Relaxed structures: amorphous Al67Hf17La16 oxide

A learned potential made each cell by melting and quenching, and DFT then relaxed it at 0 K.

A cell of the glass, with its volume free (Al26Hf7La6O62), relaxed in r2SCAN+rVV10:
101
Lattice="10.745 0 0 0 10.745 0 0 0 10.745" pbc="T T T"
O 10.152 8.342 0.004
O 5.245 6.714 0.189
O 6.471 1.102 0.34
O 3.686 3.103 0.37
O 9.426 5.671 0.387
Al 3.47 6.877 0.395
Hf 5.666 2.901 0.468
O 3.739 0.291 0.772
O 1.391 1.88 0.887
O 5.815 9.371 1.081
O 10.096 0.089 1.248
Al 6.513 7.712 1.302
O 6.957 4.073 1.398
O 0.857 4.516 1.542
O 9.227 2.694 1.685
Al 3.105 1.846 1.776
Al 10.634 1.666 1.937
Al 10.245 5.566 1.859
Hf 10.353 8.801 1.945
Al 5.561 0.255 1.984
O 3.277 6.254 1.964
O 8.064 8.589 1.992
O 1.525 9.292 2.1
O 4.952 1.933 2.282
Al 8.108 3.709 2.681
O 7.263 0.507 2.836
O 2.873 3.388 2.833
O 10.481 7.005 2.806
O 5.852 7.095 2.975
Al 1.276 3.908 3.166
O 9.26 4.925 3.212
Al 7.972 9.734 3.309
O 4.706 10.048 3.348
O 2.618 0.941 3.425
Al 4.13 6.52 3.421
O 0.451 2.315 3.571
O 9.64 9.648 3.745
Hf 2.76 9.655 3.696
O 7.166 3.183 4.053
Al 7.238 1.483 4.317
O 2.913 7.545 4.295
La 4.394 2.96 4.37
O 1.022 5.137 4.417
Al 9.904 6.115 4.473
Al 6.702 7.589 4.474
O 6.855 9.314 4.54
O 4.428 5.326 4.753
Al 1.413 1.317 4.88
O 8.288 7.014 4.943
O 1.188 10.232 4.947
O 5.697 1.189 5.079
Al 5.305 10.203 5.112
Al 1.749 6.571 5.229
Al 10.542 9.198 5.16
O 0.228 7.499 5.269
O 8.277 1.249 5.672
O 3.591 9.864 5.686
O 5.52 7.506 5.793
O 2.707 2.206 5.962
O 9.705 5.245 6.132
O 0.282 1.577 6.309
Al 5.185 5.849 6.253
O 6.78 5.16 6.509
O 9.662 9.597 6.593
O 2.118 5.964 6.841
O 5.897 9.991 6.792
Hf 8.391 6.441 6.985
La 7.022 2.979 7.07
La 0.611 3.827 7.115
Hf 9.423 0.853 7.232
Al 2.805 9.532 7.271
Al 5.5 8.445 7.441
Al 3.246 1.835 7.672
O 5.023 1.816 7.829
O 3.805 8.131 7.829
O 9.18 2.785 7.902
O 1.364 8.788 7.917
O 4.655 5.707 7.952
O 6.775 7.433 8.015
Al 10.431 8.984 8.068
Al 5.897 0.325 8.154
Al 3.061 6.528 8.192
O 2.824 0.232 8.29
O 9.556 7.519 8.345
O 7.58 0.758 8.438
O 2.449 3.064 8.642
O 8.251 5.514 8.869
O 10.11 10.503 8.976
O 5.52 9.752 9.238
O 0.25 4.099 9.449
Hf 6.283 5.961 9.358
O 6.339 3.877 9.512
O 2.659 5.888 9.855
Al 9.139 6.971 10.014
La 8.897 3.575 10.175
Hf 1.954 3.94 10.43
La 1.481 10.366 10.415
O 7.496 7.456 10.521
La 8.027 10.156 10.462
O 3.178 8.539 10.621
Al 4.509 9.668 10.66

A cell of the glass, with its volume free (Al26Hf6La6O60), relaxed in r2SCAN+rVV10:
98
Lattice="10.5369 0 0 0 10.5369 0 0 0 10.5369" pbc="T T T"
O 10.016 9.003 0.137
O 7.483 9.965 0.087
O 6.51 2.176 0.22
Al 9.201 0.058 0.521
Al 6.92 8.367 0.527
O 0.377 6.498 0.716
Al 2.064 6.963 0.959
O 6.311 5.056 1.057
O 5.263 8.417 1.213
O 0.327 0.699 1.325
Al 9.761 7.689 1.343
O 2.413 8.637 1.441
O 0.243 3.524 1.533
La 2.76 2.851 1.611
O 3.201 0.512 1.943
O 8.438 0.868 1.89
O 2.325 5.506 1.883
O 8.075 8.026 1.86
Al 6.806 1.881 1.993
Al 0.248 5.225 2.044
Al 7.57 4.735 2.201
O 9.038 5.808 2.159
O 8.037 3.115 2.394
O 5.098 2.714 2.591
Hf 1.375 10.062 2.584
O 6.167 0.41 2.776
Hf 9.887 1.969 2.803
O 0.194 8.255 2.757
Al 5.038 8.043 2.934
Al 4.484 0.473 3.16
Al 8.031 6.93 3.376
O 4.418 6.466 3.506
O 1.457 1.87 3.595
Al 2.722 5.788 3.602
O 7.128 5.432 3.737
O 0.613 5.524 3.762
O 4.353 9.369 3.819
O 9.984 0.123 3.874
O 6.52 7.787 3.942
O 2.982 4.076 4.027
Al 4.545 3.23 4.181
Al 0.415 7.377 4.318
O 2.182 7.196 4.524
La 7.447 10.017 4.503
O 4.037 1.535 4.645
O 9.521 2.841 4.589
O 1.878 10.024 4.566
Al 5.746 6.018 4.655
O 9.119 7.215 4.715
Al 2.378 1.062 5.126
O 6.898 1.691 5.337
O 5.314 4.341 5.259
La 0.845 3.808 5.479
Al 0.088 10.401 5.535
O 0.23 8.605 5.768
Al 8.489 2.215 5.866
La 3.485 8.528 5.943
O 1.008 1.378 6.237
O 9.044 0.543 6.25
O 5.35 6.553 6.348
O 5.919 9.409 6.373
O 0.207 5.715 6.645
O 3.081 0.247 6.828
Hf 9.503 7.334 6.793
La 5.293 1.249 7.002
Al 4.954 4.702 7.004
O 9.04 3.324 7.142
O 3.538 3.565 7.193
O 7.855 6.168 7.203
O 2.771 6.597 7.403
O 8.349 8.836 7.559
O 6.274 3.643 7.691
Hf 6.499 7.855 7.702
Al 7.851 4.47 7.755
Al 1.687 0.568 7.949
O 0.119 10.148 7.936
Al 8.811 0.057 7.981
Al 1.249 6.065 8.026
O 7.146 0.735 8.231
O 0.25 7.43 8.509
O 4.607 8.347 8.537
O 5.016 5.472 8.705
Al 3.892 6.758 8.71
Al 2.768 3.427 8.771
O 1.709 2.025 8.931
O 1.44 4.613 8.966
Al 0.509 8.999 9.227
O 2.109 9.76 9.308
O 9.306 0.976 9.537
O 8.042 4.33 9.498
O 6.94 7.507 9.585
O 4.833 0.229 9.726
La 10.056 3.122 9.656
Al 6.517 0.656 9.865
Hf 5.963 4.066 9.993
O 3.936 3.414 10.106
O 3.033 7.139 10.117
Hf 3.768 9.235 10.347

A cell of the glass, with its volume free (Al26Hf7La6O62), relaxed in r2SCAN+rVV10:
101
Lattice="10.8513 0 0 0 10.8513 0 0 0 10.8513" pbc="T T T"
O 9.077 6.311 0.026
O 3.635 7.3 0.027
O 10.652 1.993 0.299
Al 5.949 3.384 0.372
Al 7.412 5.8 0.462
O 2.952 1.741 0.595
O 4.647 4.571 0.663
Al 6.032 0.268 0.965
O 7.386 4.123 1.03
Al 1.935 7.028 1.043
O 0.151 10.454 1.039
O 6.662 7.265 1.087
Al 3.766 9.147 1.33
O 5.722 1.985 1.494
Al 9.98 5.987 1.544
O 7.246 10.004 1.469
O 10.787 4.454 1.646
O 2.121 8.729 1.755
O 4.494 10.726 1.784
Al 10.6 1.178 1.889
O 0.224 7.284 1.99
Al 3.885 1.615 2.113
Al 0.415 9.038 2.086
O 2.599 5.854 2.163
Al 4.052 4.926 2.295
O 8.993 1.041 2.552
O 8.699 5.887 2.695
Al 6.009 7.448 2.653
O 4.561 8.39 2.739
O 3.672 3.303 2.801
O 0.87 2.076 2.879
Al 0.013 3.6 3.142
O 5.392 5.772 3.138
La 7.481 2.894 3.256
Hf 8.183 10.158 3.274
O 10.235 9.429 3.429
O 7.325 8.157 3.625
O 3.345 1.071 3.769
Al 8.416 6.837 4.095
O 6.805 0.454 4.234
O 9.523 3.195 4.18
O 1.115 4.272 4.263
Hf 2.514 2.8 4.507
La 1.769 6.383 4.626
La 4.314 10.017 4.618
O 6.284 3.447 5.097
O 3.499 4.746 5.055
Hf 5.429 5.421 5.204
O 7.473 5.818 5.173
O 1.309 8.559 5.24
O 9.705 7.203 5.252
Al 10.307 8.939 5.255
O 8.759 9.878 5.284
O 0.889 1.959 5.848
Al 10.088 2.687 5.789
O 4.845 7.244 5.802
Hf 7.456 0.166 6.295
O 3.408 2.546 6.343
O 5.804 9.728 6.308
O 2.669 10.517 6.545
O 8.854 1.694 6.553
O 10.122 4.228 6.624
Al 6.435 3.34 6.858
O 1.698 5.627 6.903
Hf 8.598 5.922 6.899
Al 1.605 9.151 6.908
Al 5.79 8.102 7.038
O 10.711 9.541 6.995
O 5.226 4.619 7.11
O 6.293 1.638 7.333
Hf 2.144 1.4 7.398
Hf 3.221 4.441 7.36
O 7.338 7.337 7.507
O 7.751 4.237 7.606
Al 0.37 4.822 7.839
O 7.875 9.983 7.966
O 10.196 6.362 8.093
O 1.7 3.323 8.213
O 2.151 8.327 8.296
Al 9.579 9.815 8.302
O 5.046 8.214 8.647
O 3.886 1.312 8.77
Al 5.622 1.309 8.923
O 9.742 0.496 9.132
La 8.839 2.728 9.067
O 3.439 5.092 9.222
O 1.531 0.547 9.296
O 10.532 4.172 9.39
Al 3.464 8.384 9.367
O 9.675 8.618 9.596
O 6.328 2.717 9.693
Al 10.324 6.979 9.72
O 6.351 5.895 9.899
La 7.136 8.575 9.892
O 6.036 0.045 10.079
Al 3.078 0.589 10.151
Al 4.637 5.853 10.216
Al 0.12 0.479 10.316
O 0.952 6.457 10.542
O 3.47 9.768 10.49
La 1.494 3.801 10.735

A cell of the glass, with its volume free (Al25Hf6La7O60), relaxed in r2SCAN+rVV10:
98
Lattice="10.6269 0 0 0 10.6269 0 0 0 10.6269" pbc="T T T"
O 8.791 8.937 0.413
O 10.058 0.732 0.502
O 2.972 4.975 0.581
La 8.331 2.481 0.687
O 2.634 0.105 0.759
Al 3.243 9.116 0.771
O 8.259 5.014 0.862
Al 6.607 5.718 0.949
O 4.968 6.914 0.882
O 2.084 7.758 0.905
O 10.542 3.362 1.256
O 6.195 9.549 1.286
O 5.47 4.516 1.546
O 5.263 1.838 1.601
O 10.223 7.28 1.862
O 7.24 7.211 1.958
Al 8.738 8.191 1.993
La 1 1.322 2.065
Al 6.05 0.424 2.225
Al 5.567 8.028 2.174
O 7.786 0.792 2.278
Hf 3.772 5.593 2.329
O 4.044 9.059 2.381
La 10.132 5.086 2.542
Al 1.224 7.649 2.62
Al 5.52 3.196 2.676
O 1.908 6.018 2.848
O 7.197 3.274 3.185
O 1.442 9.43 3.176
O 3.964 3.837 3.449
O 4.944 6.839 3.411
O 8.955 9.229 3.393
Al 8.57 0.303 3.732
O 2.723 1.352 3.709
O 5.458 0.143 3.86
O 0.954 3.465 4.053
Hf 3.445 10.109 4.075
Al 10.578 9.278 4.237
O 10.257 0.577 4.288
Al 2.655 2.983 4.329
O 0.351 7.505 4.295
Al 7.463 2.889 4.862
O 7.7 1.092 5.041
O 8.795 4.116 5.195
O 6.532 8.427 5.216
O 3.455 8.491 5.248
O 5.766 2.688 5.418
Hf 5.053 7.186 5.441
Al 10.578 3.781 5.464
Al 5.838 0.819 5.551
O 6.274 5.344 5.693
O 4.129 0.398 5.923
O 3.134 3.052 6.039
O 3.712 5.528 5.982
Al 0.03 7.154 5.988
O 10.226 9.334 5.975
Al 4.856 4.111 6.125
O 8.912 6.918 6.094
Al 10.597 0.507 6.205
O 0.495 5.266 6.175
Al 7.98 5.47 6.167
O 1.693 0.403 6.438
O 10.473 2.377 6.442
Al 3.042 1.459 6.823
La 7.837 8.988 6.945
O 6.342 0.3 7.205
O 1.338 7.34 7.176
Hf 2.215 5.485 7.324
O 4.949 7.674 7.424
O 7.716 2.661 7.534
La 2.847 9.079 7.561
O 9.561 0.566 7.795
Al 9.421 2.367 7.838
O 5.086 3.984 7.866
O 8 5.187 7.896
Al 6.879 1.356 8.455
Al 6.733 4.125 8.535
O 3.375 1.27 8.554
O 1.88 4.061 8.638
O 9.535 8.409 8.595
O 3.035 6.513 9.003
O 1.232 10.155 9.16
O 9.834 3.142 9.31
Hf 5.053 7.214 9.345
O 6.844 8.161 9.351
O 7.671 0.275 9.637
O 6.482 2.671 9.649
La 9.043 6.461 9.604
Hf 9.912 10.131 9.557
Al 2.238 0.796 9.829
O 6.217 5.469 9.778
O 4.051 8.914 9.842
La 4.099 3.321 10.004
Al 0.72 3.699 10.082
O 0.48 5.535 10.334
O 1.858 2.361 10.541
Al 2.056 6.296 10.485
Al 7.197 9.431 10.48

A cell of the glass, with its volume free (Al26Hf7La6O62), relaxed in r2SCAN+rVV10:
101
Lattice="10.7728 0 0 0 10.7728 0 0 0 10.7728" pbc="T T T"
O 0.721 10.752 0.082
O 4.484 3.697 0.323
Al 2.132 7.107 0.423
Al 3.595 2.11 0.529
Al 9.699 6.789 0.482
Al 5.915 7.724 0.459
Al 0.16 1.793 0.566
O 5.72 5.876 0.725
O 3.889 0.235 0.759
O 0.57 6.337 0.802
O 7.321 3.155 0.915
O 9.682 8.49 0.878
O 1.82 2.235 1.119
Al 5.945 4.189 1.137
La 7.145 0.684 1.16
O 2.855 5.606 1.169
O 1.923 8.7 1.22
Al 0.295 9.462 1.208
O 9.506 1.175 1.445
O 10.455 3.626 1.375
O 8.76 5.951 1.7
Al 3.191 9.825 1.802
Hf 1.14 4.837 2.085
O 6.606 7.923 2.102
O 3.922 2.211 2.363
Al 2.204 1.946 2.907
O 5.842 4.283 2.919
O 4.259 8.965 2.855
O 10.733 9.896 2.897
La 8.446 4.092 2.997
O 8.09 10.404 2.992
O 2.501 0.106 3.107
Al 9.668 0.581 3.088
O 6.481 1.656 3.221
La 8.73 7.99 3.21
Al 5.13 2.734 3.473
O 0.582 6.158 3.451
O 1.99 3.614 3.617
La 5.358 6.633 3.593
O 0.553 1.459 3.792
O 8.914 1.673 4.318
Al 1.094 10.369 4.268
O 7.98 5.989 4.47
O 3.124 5.886 4.617
O 1.951 8.789 4.575
Hf 3.826 9.794 4.627
Hf 7.203 0.449 4.764
O 10.003 4.092 4.767
Al 10.355 2.42 5.046
O 4.303 3.006 4.951
Al 3.002 4.167 5.018
Hf 1.414 6.955 5.048
O 5.22 0.306 5.235
O 4.868 8.253 5.272
O 10.125 7.644 5.35
O 7.925 9.453 5.434
O 10.551 10.35 5.533
O 2.324 0.24 5.728
Hf 9.314 5.656 5.977
O 7.48 1.436 6.541
O 5.438 5.845 6.489
O 0.587 5.836 6.572
O 0.06 2.015 6.678
O 2.636 3.928 6.738
Al 4.611 7.319 6.68
Hf 9.356 8.984 6.714
Al 0.842 0.328 6.774
La 3.996 1.755 7.101
O 2.891 7.277 7.117
O 8.686 4.166 7.196
O 8.523 7.136 7.314
O 5.702 3.261 7.411
Al 7.422 3.012 7.478
Al 5.435 4.893 7.942
Hf 1.976 5.436 7.997
O 0.257 9.812 7.962
Al 7.268 0.597 8.087
O 1.701 1.122 8.244
O 5.035 8.181 8.151
O 7.965 9.765 8.223
Al 0.591 2.529 8.322
O 5.615 0.013 8.374
Al 7.88 6.513 8.834
O 0.835 4.144 8.898
O 6.89 5.067 8.922
O 3.965 5.279 8.909
Al 3.375 7.962 8.901
Al 6.391 9.087 8.9
O 7.68 2.033 8.987
O 2.989 9.694 9.209
Al 1.359 10.435 9.239
O 1.913 7.031 9.429
O 3.938 1.648 9.582
O 10.392 2.056 9.693
O 9.329 6.133 9.705
O 7.034 7.678 9.806
Al 4.409 10.715 9.828
La 8.953 3.858 10.074
O 4.055 7.462 10.622
O 5.798 9.635 10.556
Al 4.155 5.463 10.693

A cell of the glass, with its volume free (Al26Hf6La6O60), relaxed in r2SCAN+rVV10:
98
Lattice="10.6759 0 0 0 10.6759 0 0 0 10.6759" pbc="T T T"
Al 10.642 6.819 0.026
O 8.434 9.281 0.034
O 5.674 9.139 0.165
O 2.612 9.326 0.421
Hf 6.943 3.008 0.574
O 8.999 6.315 0.562
O 6.825 1.094 0.838
O 2.564 3.856 0.936
Hf 7.488 7.754 0.975
O 10.503 10.646 1.096
Al 3.738 1.397 1.406
Al 5.953 10.354 1.449
O 10.646 4.119 1.531
O 0.823 6.984 1.563
O 4.715 5.523 1.718
Al 2.074 8.237 1.683
Al 8.981 9.912 1.72
Al 9.185 5.068 1.81
O 2.05 1.572 1.949
Al 3.808 4.14 2.112
O 7.682 4.173 2.132
O 4.485 0.086 2.176
O 4.859 2.722 2.246
Al 1.341 3.265 2.295
O 7.234 9.586 2.302
O 9.201 8.216 2.351
O 3.571 7.967 2.508
O 6.499 7.158 2.694
Hf 0.66 0.394 2.929
Al 4.804 6.837 2.866
O 1.107 9.027 2.95
O 9.268 0.18 3.297
Al 10.582 7.335 3.268
O 2.573 4.09 3.374
O 9.207 5.861 3.382
O 0.243 2.422 3.464
Al 5.508 2.588 3.974
O 7.318 2.42 4.158
O 1.31 6.498 4.177
Hf 7.754 4.607 4.283
O 5.624 4.266 4.444
O 4.127 6.367 4.415
La 7.773 8.321 4.399
Al 8.268 0.972 4.505
Al 2.572 5.389 4.54
O 1.814 0.152 4.589
O 10.003 8.161 4.826
La 2.546 8.495 4.788
O 4.592 1.516 4.989
Al 10.601 2.752 5.129
O 7.071 10.548 5.174
O 9.492 4.113 5.392
O 7.006 6.08 5.451
O 9.603 1.364 5.649
Al 5 5.417 5.838
Al 5.58 0.396 5.936
O 1.478 2.618 5.919
O 3.248 4.78 6.04
O 4.26 9.84 6.125
Hf 2.653 0.924 6.184
Al 10.303 8.113 6.57
O 1.374 8.004 6.733
Al 9.919 5.016 6.927
O 4.677 6.9 6.957
Al 10.097 0.445 7.078
Al 2.335 3.723 7.128
O 9.415 6.683 7.103
O 0.913 4.783 7.228
O 9.46 9.52 7.236
O 5.694 4.393 7.275
O 1.165 0.321 7.386
O 3.419 2.259 7.445
Al 4.78 8.601 7.37
O 5.816 1.102 7.507
O 6.509 8.718 7.67
O 8.698 4.27 7.923
La 7.151 6.326 7.92
O 9.29 1.264 8.409
Hf 5.099 2.907 8.413
La 2.153 6.594 8.427
O 3.68 9.026 8.642
Al 8.572 2.805 8.787
O 3.138 4.188 8.79
La 7.345 10.44 8.944
O 6.944 2.38 9.252
O 0.534 8.072 9.635
O 0.945 2.531 9.839
O 0.459 5.382 9.832
La 0.996 10.338 9.753
Al 2.592 3.067 10.043
O 3.789 6.884 10.246
O 3.787 1.775 10.326
O 5.438 4.058 10.296
O 6.533 6.567 10.28
Al 4.048 8.65 10.298
Al 10.631 3.835 10.441
O 8.899 3.338 10.466
Al 5.032 5.747 10.658
